Relaxed point defects in Ba2AgIn3 (Cm)

Each is one defect in a periodic cell, named by the atoms that it adds and removes. Nearby atoms may have rearranged, and its site needn't be the most stable one. Unless it was free, the lattice is the bulk crystal's, which may come from another functional.

One Ag vacancy (Ag7Ba16In24, net moment 0.2 μB), relaxed in r2SCAN:
47
Lattice="11.9999 0 -0.0408 -11.4972 0 12.4425 5.7486 -10.2355 -6.2212" pbc="T T T"
In 6.024 -7.554 -3.753
Ag 12.998 -7.684 -2.665
Ag 7.054 -5.096 -2.625
Ba 9.34 -7.792 -2.54
Ba 3.426 -5.13 -2.491
Ba 11.991 -5.171 -0.128
Ba 6.011 -7.683 0.01
Ba 6.007 -2.556 -0.032
Ba 0.017 0 0.032
In 2.364 -7.682 0.116
In 8.343 -5.123 0.086
In 2.333 -2.571 0.11
In 8.353 0 0.109
In 3.593 0 1.066
In 9.524 -7.659 1.215
In 9.504 -2.578 1.184
In 3.474 -5.1 1.262
In 0.323 -7.66 2.495
In 6.302 -5.102 2.467
In 0.276 -2.682 2.468
In 6.313 0 2.494
Ag 7.264 -7.666 3.563
Ag 1.305 -5.139 3.596
Ag 7.25 -2.551 3.556
Ba 3.689 -7.687 3.706
Ba -2.323 -5.106 3.73
Ba 3.591 -2.444 3.681
Ba -2.302 0 3.714
Ba 6.242 -5.064 6.093
Ba 0.259 -7.68 6.189
Ba 0.263 -2.553 6.231
Ba -5.742 0 6.231
In -3.416 -7.665 6.331
In 2.594 -5.112 6.307
In -3.385 -2.553 6.338
In 2.615 0 6.466
In 3.755 -7.657 7.405
In 3.775 -2.576 7.436
In -2.237 0 7.439
In -2.274 -5.135 7.484
In 0.553 -5.134 8.689
In -5.426 -2.575 8.717
In 0.535 0 8.764
Ag 1.515 -2.57 9.784
Ag -4.468 0 9.793
Ba -2.06 -2.548 9.927
Ba -8.052 0 9.94

One Ba vacancy (Ag8Ba15In24), relaxed in r2SCAN:
47
Lattice="11.9999 0 -0.0408 -11.4972 0 12.4425 5.7486 -10.2355 -6.2212" pbc="T T T"
In 6.045 -7.763 -3.816
Ag 7.076 -5.079 -2.67
Ag 12.983 -7.694 -2.644
Ba 9.409 -7.674 -2.547
Ba 3.445 -5.133 -2.502
Ba 5.999 -7.673 -0.055
Ba 11.987 -5.155 -0.058
In 2.177 -2.472 0.025
Ba 5.918 -2.524 -0.035
In 2.356 -7.696 0.121
In 8.328 -5.097 0.068
In 8.319 0 0.128
In 9.487 -7.678 1.199
In 3.441 -5.121 1.226
In 9.46 -2.553 1.2
In 3.291 0 1.228
In 0.297 -2.472 2.405
In 0.346 -7.689 2.507
In 6.298 -5.082 2.453
In 6.249 0 2.503
Ag 7.336 -7.63 3.457
Ag 1.327 -5.156 3.551
Ag 7.234 -2.542 3.577
Ag 1.304 0 3.616
Ba -2.304 -5.102 3.719
Ba 3.66 -2.562 3.674
Ba -2.292 0 3.669
Ba 3.815 -7.777 3.776
In -3.572 -7.764 6.246
Ba 0.169 -7.712 6.186
Ba 6.238 -5.08 6.163
Ba 0.25 -2.563 6.167
Ba 6.237 0 6.174
In 2.579 -5.138 6.29
In -3.392 -2.539 6.342
In 2.617 0 6.296
In 3.711 -7.682 7.422
In -2.308 -5.114 7.448
In 3.738 -2.558 7.421
In -2.243 0 7.432
In 0.549 -5.154 8.674
In -5.402 -2.547 8.728
In 0.615 0 8.683
Ag 1.588 -2.606 9.678
Ag -4.463 0 9.817
Ba -1.933 -2.458 9.997
Ba -8.126 0 9.972

One interstitial H atom (Ag6Ba12HIn18, net moment 1.3 μB), relaxed in r2SCAN with the lattice free:
37
Lattice="0.2675 -7.6076 6.2407 -0.2675 -7.6075 -6.2408 11.5737 0 -12.4964" pbc="T T T"
Ba 8.919 -7.672 -15.078
H 10.447 -2.534 -13.022
Ba 5.519 -7.607 -12.481
In 7.908 -10.142 -12.37
In 7.863 -5.079 -12.364
In 9.232 -2.534 -11.499
In 9.093 -12.707 -11.324
In 9.093 -7.576 -11.324
In 5.826 -10.142 -9.971
In 5.797 -5.096 -9.955
Ag 6.749 -12.685 -8.821
Ba 9.191 -10.142 -8.84
Ba 3.172 -7.642 -8.755
Ag 6.749 -7.598 -8.821
Ba 9.187 -5.004 -8.838
Ag 6.631 -2.534 -8.735
Ba 5.814 -10.142 -6.215
Ba 5.787 -5.068 -6.24
In 2.169 -10.142 -6.054
In 8.131 -7.596 -6.123
In 2.097 -5.099 -6.141
In 3.272 -12.693 -5.001
In 3.272 -7.59 -5.001
In 3.267 -2.534 -5.04
In 0.041 -5.141 -3.791
In 0.094 -10.142 -3.678
In 6.065 -7.579 -3.714
Ag 1.009 -2.534 -2.753
Ag 1.006 -12.684 -2.612
Ag 1.006 -7.599 -2.612
Ba 3.448 -10.142 -2.491
Ba 3.44 -5.033 -2.515
Ba -0.003 -4.958 -0.111
Ba 0.023 -10.142 0.004
In 2.364 -7.577 0.099
In 0.308 -7.534 2.45
Ba 0.265 -7.718 6.13

One In vacancy (Ag8Ba16In23), relaxed in r2SCAN:
47
Lattice="11.9999 0 -0.0408 -11.4972 0 12.4425 5.7486 -10.2355 -6.2212" pbc="T T T"
In 6.04 -7.641 -3.739
Ba 9.383 -7.839 -2.69
Ag 13.061 -7.685 -2.667
Ag 7.025 -5.123 -2.642
Ba 3.409 -5.123 -2.508
Ba 11.915 -5.211 -0.068
Ba 5.996 -7.661 -0.017
Ba 5.967 -2.517 -0.018
Ba 0.112 0 0.029
In 8.407 0 0.023
In 2.349 -7.694 0.131
In 8.298 -5.106 0.082
In 2.305 -2.645 0.102
In 9.491 -7.69 1.176
In 3.436 -5.144 1.228
In 9.469 -2.527 1.214
In 6.532 0 2.431
In 0.322 -7.692 2.511
In 6.271 -5.094 2.478
In 0.291 -2.595 2.482
Ba 3.634 -2.397 3.531
Ag 7.271 -7.647 3.577
Ag 1.277 -5.112 3.579
Ag 7.313 -2.55 3.554
Ba 3.727 -7.675 3.728
Ba -2.339 -5.112 3.714
Ag 1.107 0 3.736
Ba -2.194 0 3.794
Ba 6.256 0 6.136
Ba 0.218 -7.719 6.203
Ba 6.167 -5.025 6.153
Ba 0.247 -2.575 6.204
In -3.444 -7.59 6.323
In 2.549 -5.13 6.303
In 2.607 0 6.332
In -3.399 -2.542 6.352
In 3.721 -7.708 7.436
In -2.312 -5.092 7.45
In 3.742 -2.546 7.397
In -2.261 0 7.5
In 0.522 -5.141 8.699
In -5.427 -2.543 8.732
In 0.605 0 8.712
Ag 1.523 -2.588 9.798
Ag -4.444 0 9.782
Ba -2.022 -2.561 9.949
Ba -8.054 0 10.016
